Relaxed crystal structures

KMgBr3 (Pnma), relaxed in r2SCAN:
{"group": "Pnma", "cell": {"a": 7.517, "b": 10.488, "c": 7.326}, "sites": [["K", "4c", 0.0628, 0.25, 0.4812], ["Mg", "4a", 0, 0, 0], ["Br", "4c", 0.491, 0.25, 0.5765], ["Br", "8d", 0.2041, 0.538, 0.7026]]}

K2MgCdBr6 (Pmn21), relaxed in r2SCAN:
{"group": "Pmn2_1", "cell": {"a": 4.111, "b": 9.42, "c": 15.261}, "sites": [["K", "2a", 0, 0.1843, 0.824], ["K", "2a", 0, 0.6915, 0.6769], ["Mg", "2a", 0, 0.916, 0.0543], ["Cd", "2a", 0, 0.4161, 0.4445], ["Br", "2a", 0, 0.031, 0.2075], ["Br", "2a", 0, 0.9221, 0.4932], ["Br", "2a", 0, 0.7794, 0.8981], ["Br", "2a", 0, 0.5345, 0.2859], ["Br", "2a", 0, 0.4142, 0.0099], ["Br", "2a", 0, 0.2646, 0.6027]]}

KMg2InCl6 (Pmn21), relaxed in r2SCAN:
{"group": "Pmn2_1", "cell": {"a": 9.963, "b": 7.007, "c": 6.969}, "sites": [["K", "2a", 0, 0.7869, 0.49], ["In", "2a", 0, 0.2812, -0.0001], ["Mg", "4b", 0.2498, 0.749, -0.0017], ["Cl", "2a", 0, 0.2477, 0.543], ["Cl", "2a", 0, 0.7449, 0.9491], ["Cl", "4b", 0.2717, 0.9666, 0.715], ["Cl", "4b", 0.225, 0.5371, 0.286]]}

K2MgCdBr6 (P21/m), relaxed in r2SCAN:
{"group": "P2_1/m", "cell": {"a": 9.412, "b": 4.112, "c": 15.268, "beta": 90.61}, "sites": [["K", "2e", 0.4404, 0.25, 0.8263], ["K", "2e", 0.9349, 0.25, 0.6794], ["Mg", "2e", 0.1642, 0.25, 0.0526], ["Cd", "2e", 0.6674, 0.25, 0.4429], ["Br", "2e", 0.2802, 0.25, 0.2056], ["Br", "2e", 0.1637, 0.25, 0.4903], ["Br", "2e", 0.0183, 0.25, 0.9007], ["Br", "2e", 0.7861, 0.25, 0.2845], ["Br", "2e", 0.6737, 0.25, 0.0077], ["Br", "2e", 0.5253, 0.25, 0.6058]]}

K2MgCdBr6 (P21/c), relaxed in r2SCAN:
{"group": "P2_1/c", "cell": {"a": 8.24, "b": 15.248, "c": 9.405, "beta": 90.04}, "sites": [["K", "4e", 0.1223, 0.8216, 0.4389], ["K", "4e", 0.6277, 0.8254, 0.4372], ["Mg", "4e", 0.124, 0.0536, 0.164], ["Cd", "4e", 0.6249, 0.0559, 0.1682], ["Br", "4e", 0.1257, 0.207, 0.2798], ["Br", "4e", 0.6241, 0.2145, 0.2859], ["Br", "4e", 0.3664, 0.9906, 0.3311], ["Br", "4e", 0.8831, 0.9925, 0.3317], ["Br", "4e", 0.3667, 0.1031, 0.9797], ["Br", "4e", 0.8828, 0.1016, 0.9769]]}

K2MgCdBr6 (C2/m), relaxed in r2SCAN:
{"group": "C2/m", "cell": {"a": 13.868, "b": 4.063, "c": 10.367, "beta": 89.76}, "sites": [["K", "4i", 0.2532, 0, 0.2454], ["Mg", "2a", 0, 0, 0], ["Cd", "2c", 0, 0, 0.5], ["Br", "4i", 0.9384, 0, 0.2438], ["Br", "4i", 0.6271, 0, 0.0489], ["Br", "4i", 0.6339, 0, 0.4524]]}
